Relaxed surfaces of La2NiO4 (I4/mmm)

Miller indices refer to the conventional cell with roughly a = 3.9 Å, c = 12.7 Å. A slab's termination, or an adsorbate's site, needn't be the most stable one. Unless it was free, the lattice is the bulk crystal's, which may come from another functional.

A (001) slab (8 La, 4 Ni and 16 O atoms), relaxed in r2SCAN with the first 8 atoms held:
28
Lattice="5.478 0 0 0 5.4791 0 0 0 26.3195" pbc="T T F"
La 2.739 0 11.735
La 0 2.74 11.735
O 0 0 12.245
O 2.739 2.74 12.245
O 2.739 0 14.074
O 0 2.74 14.074
La 0 0 14.585
La 2.739 2.74 14.585
O 0 0 7.869
O 2.739 2.74 7.869
La 2.739 0 8.322
La 0 2.74 8.322
Ni 0 0 9.967
O 1.37 1.37 10.005
O 4.109 1.37 10.005
Ni 2.739 2.74 9.967
O 1.37 4.109 10.005
O 4.109 4.109 10.005
O 1.37 1.37 16.315
O 4.109 1.37 16.315
O 1.37 4.109 16.315
O 4.109 4.109 16.315
Ni 2.739 0 16.353
Ni 0 2.74 16.353
La 0 0 17.998
La 2.739 2.74 17.998
O 2.739 0 18.45
O 0 2.74 18.45

A (101) slab (12 La, 6 Ni and 24 O atoms), relaxed in r2SCAN with the first 14 atoms held:
42
Lattice="6.8278 0 0 2.1984 7.4294 0 0 0 26.0869" pbc="T T F"
Ni 5.729 0.324 11.52
O 6.278 2.182 11.52
Ni 6.828 4.039 11.52
O 7.377 5.897 11.52
O 2.027 3.439 12.175
O 3.126 7.154 12.175
La 4.17 2.805 12.867
La 5.269 6.52 12.867
O 5.179 0.487 13.371
O 6.278 4.201 13.371
La 7.288 1.883 13.874
La 8.387 5.597 13.874
O 2.603 1.249 14.566
O 3.702 4.963 14.566
O 7.266 1.89 7.879
Ni 1.384 3.63 7.916
O 8.365 5.605 7.879
Ni 2.484 7.345 7.916
O 3.034 3.142 8.92
O 4.133 6.857 8.92
La 5.248 2.487 9.291
La 6.347 6.202 9.291
O 6.074 0.223 9.556
O 7.173 3.938 9.556
La 1.599 1.546 10.165
La 2.698 5.261 10.165
O 3.739 0.912 10.947
O 4.838 4.627 10.947
O 5.132 2.52 15.227
O 6.231 6.235 15.227
Ni 4.59 0.661 15.267
Ni 5.689 4.375 15.267
O 6.633 0.056 15.715
O 7.732 3.771 15.715
La 3.003 3.15 16.592
La 4.102 6.865 16.592
La 6.26 2.187 17.341
La 7.359 5.901 17.341
O 4.351 0.731 17.364
O 5.45 4.446 17.364
O 1.532 1.566 17.617
O 2.631 5.28 17.617

A (103) slab (16 La, 8 Ni and 32 O atoms), relaxed in r2SCAN with the first 22 atoms held:
56
Lattice="7.7478 0 0 1.9358 8.537 0 0 0 26.992" pbc="T T F"
La 3.873 8.466 11.817
La 7.747 8.466 11.817
Ni 1.937 5.9 12.077
O 3.874 5.9 12.077
Ni 5.81 5.9 12.077
O 7.747 5.9 12.077
La 3.874 3.335 12.337
La 7.748 3.335 12.337
O 1.937 1.642 13.409
O 5.811 1.642 13.409
O 1.937 4.582 13.496
O 5.811 4.582 13.496
O 1.937 7.521 13.583
O 5.81 7.521 13.583
La 3.874 5.829 14.655
La 7.748 5.829 14.655
Ni 1.937 3.263 14.915
O 3.874 3.263 14.915
Ni 5.811 3.263 14.915
O 7.748 3.263 14.915
La 3.875 0.698 15.175
La 7.749 0.698 15.175
O 7.711 1.507 7.879
O 3.876 3.738 8.352
O 7.712 4.156 8.419
La 1.764 2.614 8.771
La 5.95 2.581 8.846
Ni 7.758 0.195 9.25
O 2.011 0.216 9.291
O 7.677 8.534 9.259
Ni 3.865 0.156 9.452
La 3.86 5.632 9.623
La 7.757 5.946 9.619
O 2.013 7.097 10.415
O 5.735 7.05 10.452
O 1.984 4.221 10.673
O 5.746 4.224 10.694
O 7.693 1.476 10.89
O 3.937 1.386 11.001
O 3.81 7.777 15.991
O 7.802 7.687 16.102
O 2.002 4.94 16.298
O 5.764 4.942 16.319
O 2.013 2.113 16.54
O 5.735 2.067 16.577
La 7.738 3.218 17.373
La 3.888 3.531 17.369
Ni 1.947 0.47 17.54
O 3.801 0.41 17.701
Ni 5.802 0.431 17.742
O 7.818 0.629 17.733
La 1.798 6.583 18.146
La 5.984 6.549 18.221
O 7.784 5.007 18.573
O 3.872 5.425 18.64
O 7.785 7.657 19.113

A (110) slab (8 La, 4 Ni and 16 O atoms), relaxed in r2SCAN with the first 12 atoms held:
28
Lattice="5.4791 0 0 -2.7395 6.2541 0 0 0 26.596" pbc="T T F"
Ni 2.74 0 11.929
La 0 1.702 11.929
O 2.74 2.213 11.929
O 0 4.041 11.929
La 2.74 4.552 11.929
O 1.37 0 13.298
O 4.109 0 13.298
Ni 0 0 14.668
La 2.74 1.702 14.668
O 0 2.213 14.668
O 2.74 4.041 14.668
La 0 4.552 14.668
O 3.582 0 8.082
Ni 5.307 0 9.132
La 2.808 1.758 9.31
La 0.069 4.496 9.31
O -0.074 2.13 9.389
O 2.666 4.124 9.389
O 1.43 0 10.368
O 4.185 0 10.689
O 1.445 0 15.907
O 4.17 0 16.228
O 2.666 2.13 17.207
O -0.073 4.124 17.207
La 0.069 1.758 17.286
La 2.808 4.496 17.286
Ni 2.568 0 17.464
O 0.842 0 18.514

A (314) slab (20 La, 10 Ni and 40 O atoms, net moment 0.9 μB), relaxed in r2SCAN with the first 27 atoms held:
70
Lattice="6.8278 0 0 2.1984 12.0508 0 0 0 27.714" pbc="T T F"
O 3.702 6.795 11.909
La 3.07 0.684 12.095
O 5.179 2.168 12.146
O 6.278 8.193 12.146
La 7.288 3.651 12.197
O 2.027 9.591 12.383
Ni 5.729 6.425 12.716
O 2.603 3.26 13.05
La 4.17 9.2 13.236
La 6.189 0.116 13.337
O 5.179 4.658 13.287
O 6.278 10.683 13.287
O 7.755 6.056 13.523
Ni 4.629 2.89 13.857
O 3.702 11.776 14.191
O 4.08 1.123 14.427
La 3.07 5.665 14.377
O 5.179 7.148 14.427
La 7.288 8.631 14.478
O 6.656 2.521 14.664
Ni 5.729 11.406 14.998
O 2.603 8.24 15.331
La 1.971 2.13 15.517
O 4.08 3.613 15.568
La 6.189 5.096 15.619
O 5.179 9.638 15.568
O 7.755 11.036 15.805
O 4.189 11.839 8.38
O 6.194 0.555 8.704
O 7.05 6.64 8.728
La 1.309 1.904 8.924
La 6.323 11.501 8.897
Ni 7.061 4.987 9.404
O 3.218 8.381 9.471
O 7.241 9.409 9.663
O 6.238 3.278 9.754
O 3.538 1.754 9.924
La 5.361 7.816 9.901
La 2.714 10.634 9.878
O 1.915 4.576 10.311
Ni 5.664 1.486 10.377
La 1.696 7.268 10.784
La 4.09 4.099 10.982
O 6.107 5.611 10.978
O 4.831 10.476 10.978
O 7.425 11.787 11.114
O 0.866 1.197 11.241
Ni 6.843 9.975 11.546
Ni 4.634 7.874 16.19
La 3.035 10.682 16.467
O 1.565 4.68 16.556
La 5.174 1.674 16.69
O 4.098 6.08 16.696
O 3.166 0.034 16.826
O 6.639 7.525 16.858
O 0.532 1.047 17.334
Ni 3.623 4.275 17.367
O 5.731 3.964 17.824
La 1.954 7.132 17.804
La 6.261 9.995 17.805
O 2.908 2.452 17.891
O 4.26 8.494 18.211
Ni 2.204 0.675 18.382
O 8.482 9.53 18.406
La 1.145 3.851 18.799
La 5.16 6.291 18.871
O 3.092 5.206 19.066
Ni 3.317 9.943 19.191
O 7.303 5.991 19.322
O 4.711 11.125 19.333

A (112) slab (24 La, 12 Ni and 48 O atoms), relaxed in r2SCAN with the first 34 atoms held:
84
Lattice="8.7537 0 0 1.8976 8.5456 0 0 0 30.6961" pbc="T T F"
La 3.788 3.039 12.156
La 9.114 7.312 12.156
Ni 9.612 4.2 12.839
Ni 6.184 8.473 12.839
La 1.356 1.088 13.522
La 6.682 5.361 13.522
O 8.031 2.932 13.726
O 4.603 7.204 13.726
O 3.858 1.339 14.093
O 2.144 3.476 14.093
O 9.183 5.612 14.093
O 7.469 7.748 14.093
O 5.01 4.02 14.46
O 10.336 8.293 14.46
La 6.36 1.591 14.665
La 2.931 5.864 14.665
Ni 3.429 2.751 15.348
Ni 8.755 7.024 15.348
La 9.253 3.912 16.031
La 5.825 8.185 16.031
O 1.849 1.483 16.236
O 7.174 5.756 16.236
O 4.715 2.027 16.603
O 3.001 4.164 16.603
O 10.041 6.3 16.603
O 8.327 8.436 16.603
O 7.582 2.571 16.97
O 4.154 6.844 16.97
La 0.177 0.142 17.174
La 5.503 4.415 17.174
Ni 6.001 1.303 17.857
Ni 2.573 5.576 17.857
La 3.071 2.464 18.54
La 8.396 6.736 18.54
Ni 4.099 6.8 8.092
O 2.738 5.709 8.499
La 8.346 0.068 8.783
La 5.304 3.861 8.783
O 6.347 1.58 9.02
O 5.644 6.339 9.002
O 3.984 8.408 9.002
O 9.2 2.165 9.076
O 7.536 4.239 9.076
La 1.111 4.403 9.537
O 3.56 2.603 9.708
O 8.639 7.184 9.708
La 4.672 0.237 9.754
Ni 1.843 1.447 10.206
Ni 7.137 5.758 10.206
La 7.57 2.562 11.071
La 4.122 6.819 11.109
O 0.116 0.158 11.175
O 5.505 4.352 11.175
O 2.944 0.609 11.588
O 1.325 2.798 11.556
O 8.345 4.959 11.556
O 6.558 7.015 11.588
O 5.851 1.183 12.019
O 2.483 5.503 12.046
O 4.376 -0.001 18.65
O 1.008 4.32 18.677
O 7.268 0.544 19.14
O 5.534 2.705 19.14
O 3.915 4.894 19.108
O 2.198 7.033 19.108
O 1.353 1.151 19.521
O 6.743 5.345 19.521
La 8.042 2.941 19.625
La 4.634 7.23 19.587
Ni 5.016 4.056 20.49
Ni 10.373 8.29 20.49
La 2.187 5.266 20.942
O 3.298 2.9 20.988
O 8.871 6.864 20.988
La 5.748 1.1 21.159
O 8.076 1.264 21.62
O 6.412 3.337 21.62
O 9.266 3.923 21.676
O 4.773 5.64 21.694
O 3.113 7.709 21.694
La 1.555 1.642 21.913
La 7.266 5.435 21.913
O 6.018 8.34 22.197
Ni 4.658 7.248 22.604

A (105) slab (20 La, 10 Ni and 40 O atoms), relaxed in r2SCAN with the first 24 atoms held:
70
Lattice="7.7478 0 0 -1.9388 11.5286 0 0 0 26.1478" pbc="T T F"
O 1.937 3.82 11.215
O 5.81 3.82 11.215
La -0.002 10.825 11.351
La 3.872 10.825 11.351
O 1.936 6.647 12.023
O 5.81 6.647 12.023
La 0 2.469 12.695
La 3.874 2.469 12.695
O 1.936 9.475 12.831
O 5.81 9.475 12.831
O 0 5.02 13.074
Ni 1.937 5.02 13.074
O 3.874 5.02 13.074
Ni 5.81 5.02 13.074
O 1.937 0.565 13.317
O 5.811 0.565 13.317
La -0.001 7.571 13.453
La 3.873 7.571 13.453
O 1.937 3.393 14.125
O 5.811 3.393 14.125
La 1.936 10.744 14.796
La 5.81 10.744 14.796
O 1.937 6.22 14.933
O 5.81 6.22 14.933
O 0.082 1.719 7.89
La 3.888 8.583 8.712
La -0.007 8.736 8.691
O 0.058 11.198 8.781
Ni 0.013 0.14 8.914
O 3.878 3.815 8.915
O 5.719 0.18 8.977
La 5.993 2.638 9.034
O 0.048 4.142 9.037
Ni 3.846 0.068 9.084
La 1.806 2.6 9.12
O 1.942 7.27 9.076
O 5.8 7.251 9.074
O 5.709 9.873 9.745
O 2.028 9.838 9.811
La 3.888 5.406 10.551
La 0.014 5.627 10.611
O 0.095 1.03 10.806
O 3.741 0.984 10.855
O 3.874 8.249 11.003
O -0.001 8.329 10.966
Ni 1.946 8.278 10.997
Ni 5.803 8.29 10.989
O 0 1.791 15.145
O 3.874 1.711 15.182
Ni 1.928 1.762 15.151
Ni 5.818 1.75 15.159
O 3.778 9.01 15.342
O 0.132 9.056 15.293
La 3.859 4.413 15.537
La -0.015 4.634 15.597
O 1.845 0.202 16.337
O 5.912 0.167 16.403
La 2.067 7.44 17.028
O 1.931 2.77 17.072
O 5.821 2.789 17.074
O 3.826 5.898 17.111
La 5.628 7.402 17.114
Ni 0.027 9.972 17.064
O -0.005 6.225 17.233
Ni 3.86 9.9 17.234
O 5.902 9.86 17.171
La -0.015 1.457 17.436
O 1.876 10.371 17.367
La 3.88 1.304 17.457
O 3.792 8.321 18.258

A (114) slab (12 La, 6 Ni and 24 O atoms), relaxed in r2SCAN with the first 18 atoms held:
42
Lattice="5.4791 0 0 -2.7395 8.314 0 0 0 28.0023" pbc="T T F"
La 2.74 8.129 11.849
O 1.37 1.998 11.941
O 4.109 1.998 11.941
La 2.74 4.18 12.032
O 0 4.564 12.368
Ni 2.74 1.095 12.971
O 2.74 5.94 13.573
La 0 6.324 13.91
O 1.37 0.193 14.001
O 4.109 0.193 14.001
La 0 2.376 14.093
O 2.74 2.76 14.429
Ni 2.74 7.605 15.031
O 0 4.135 15.634
La 2.74 4.519 15.97
O -1.37 6.702 16.062
O 1.37 6.702 16.062
La 2.74 0.571 16.153
O -1.568 5.796 7.837
La -2.416 7.796 8.072
O -0.09 8.08 8.501
Ni 2.781 4.817 8.914
O 0.104 1.058 9.671
O 1.418 3.86 9.825
La 2.739 1.551 9.908
La -0.016 5.885 9.877
O 4.023 3.826 9.958
O 2.609 6.417 10.165
Ni 0.01 2.884 10.826
O -0.064 7.685 11.533
O -0.064 1.015 16.47
Ni 0.01 5.816 17.176
O 2.609 2.283 17.837
O -1.457 4.874 18.044
La -0.016 2.815 18.126
La 2.739 7.149 18.094
O 1.418 4.84 18.178
O 0.104 7.642 18.331
Ni 2.781 3.883 19.088
O -0.09 0.62 19.501
La 3.062 0.904 19.93
O 3.911 2.904 20.166

A (118) slab (16 La, 8 Ni and 32 O atoms), relaxed in r2SCAN with the first 20 atoms held:
56
Lattice="5.4791 0 0 -2.7395 12.6154 0 0 0 26.503" pbc="T T F"
La 0 8.702 11.335
O 2.74 8.955 11.778
O 1.37 4.29 11.894
O 4.109 4.29 11.894
O 2.74 12.24 12.009
La 0 12.493 12.452
Ni 2.74 3.101 12.573
La 2.74 6.323 12.693
O 0 6.576 13.136
O 1.37 1.911 13.251
O 4.109 1.911 13.251
O 0 9.862 13.367
La 2.74 10.115 13.81
Ni 0 0.722 13.93
La 0 3.944 14.051
O 2.74 4.197 14.494
O -1.37 12.148 14.609
O 1.37 12.148 14.609
O 2.74 7.483 14.725
La 0 7.736 15.168
O -1.144 11.613 7.958
O 3.01 6.279 8.185
La -0.211 6.729 8.485
Ni -0.033 10.276 8.619
La 2.75 0.701 8.696
O 1.402 9.181 9.142
O -1.199 8.905 9.21
O 4.982 0.733 9.257
O 0.076 4.496 9.325
Ni 2.731 7.854 9.743
La 2.617 4.676 9.755
La 2.793 11.013 9.873
O 0.032 11.37 10.374
O 1.317 6.731 10.498
O 2.485 2.008 10.557
O -1.435 6.669 10.62
La -0.032 2.21 11.038
Ni -0.009 5.492 11.248
Ni -0.01 10.945 15.255
La 2.708 1.612 15.464
O -0.255 1.813 15.946
O -1.435 9.768 15.883
O 1.316 9.707 16.005
O 0.032 5.066 16.13
La 2.793 5.425 16.63
La 2.617 11.762 16.748
Ni 2.731 8.583 16.758
O 2.244 3.09 17.246
O 0.076 11.94 17.179
O -1.201 7.53 17.291
O 1.401 7.256 17.361
La 0.012 3.121 17.806
Ni -0.033 6.162 17.886
La -0.211 9.708 18.017
O 3.011 10.158 18.318
O 4.338 4.824 18.548
